Relaxed structures: InAl3C3

A uniaxial stress strained InAl3C3 along [1-100]. Positive strain is tensile. Indices refer to the conventional cell of the ordered crystal (P-6m2). The atoms and the rest of the lattice relaxed, so that the only stress is the imposed one.

InAl3C3 (P-6m2), -1.5% uniaxial strain along [1-100], relaxed in PBEsol (VASP):
{"group": "Amm2", "cell": {"a": 9.444, "b": 3.434, "c": 5.807}, "sites": [["Al", "2a", 0, 0, 0.9908], ["Al", "4c", 0.2255, 0, 0.3334], ["C", "2a", 0, 0, 0.328], ["C", "4c", 0.2783, 0, 0.6711], ["In", "2b", 0.5, 0, 0.6722]]}

InAl3C3 (P-6m2), -0.75% uniaxial strain along [1-100], relaxed in PBEsol (VASP):
{"group": "Amm2", "cell": {"a": 9.439, "b": 3.419, "c": 5.851}, "sites": [["Al", "2a", 0, 0, 0.9956], ["Al", "4c", 0.2257, 0, 0.3333], ["C", "2a", 0, 0, 0.3308], ["C", "4c", 0.2783, 0, 0.6688], ["In", "2b", 0.5, 0, 0.6693]]}

InAl3C3 (P-6m2), +0.75% uniaxial strain along [1-100], relaxed in PBEsol (VASP):
{"group": "Amm2", "cell": {"a": 9.426, "b": 3.389, "c": 5.94}, "sites": [["Al", "2a", 0, 0, 0.9959], ["Al", "4c", 0.2258, 0, 0.6666], ["C", "2a", 0, 0, 0.6643], ["C", "4c", 0.2781, 0, 0.3354], ["In", "2b", 0.5, 0, 0.3358]]}

InAl3C3 (P-6m2), +1.5% uniaxial strain along [1-100], relaxed in PBEsol (VASP):
{"group": "Amm2", "cell": {"a": 9.42, "b": 3.374, "c": 5.984}, "sites": [["Al", "2a", 0, 0, 0.992], ["Al", "4c", 0.2258, 0, 0.6665], ["C", "2a", 0, 0, 0.6622], ["C", "4c", 0.2779, 0, 0.3373], ["In", "2b", 0.5, 0, 0.3381]]}

InAl3C3 (P-6m2), +1.5% uniaxial strain along [1-100], other dimensions held, relaxed in PBEsol (VASP):
{"group": "Amm2", "cell": {"a": 9.433, "b": 3.404, "c": 5.984}, "sites": [["Al", "2a", 0, 0, 0.9949], ["Al", "4c", 0.226, 0, 0.6666], ["C", "2a", 0, 0, 0.6637], ["C", "4c", 0.2779, 0, 0.3359], ["In", "2b", 0.5, 0, 0.3364]]}
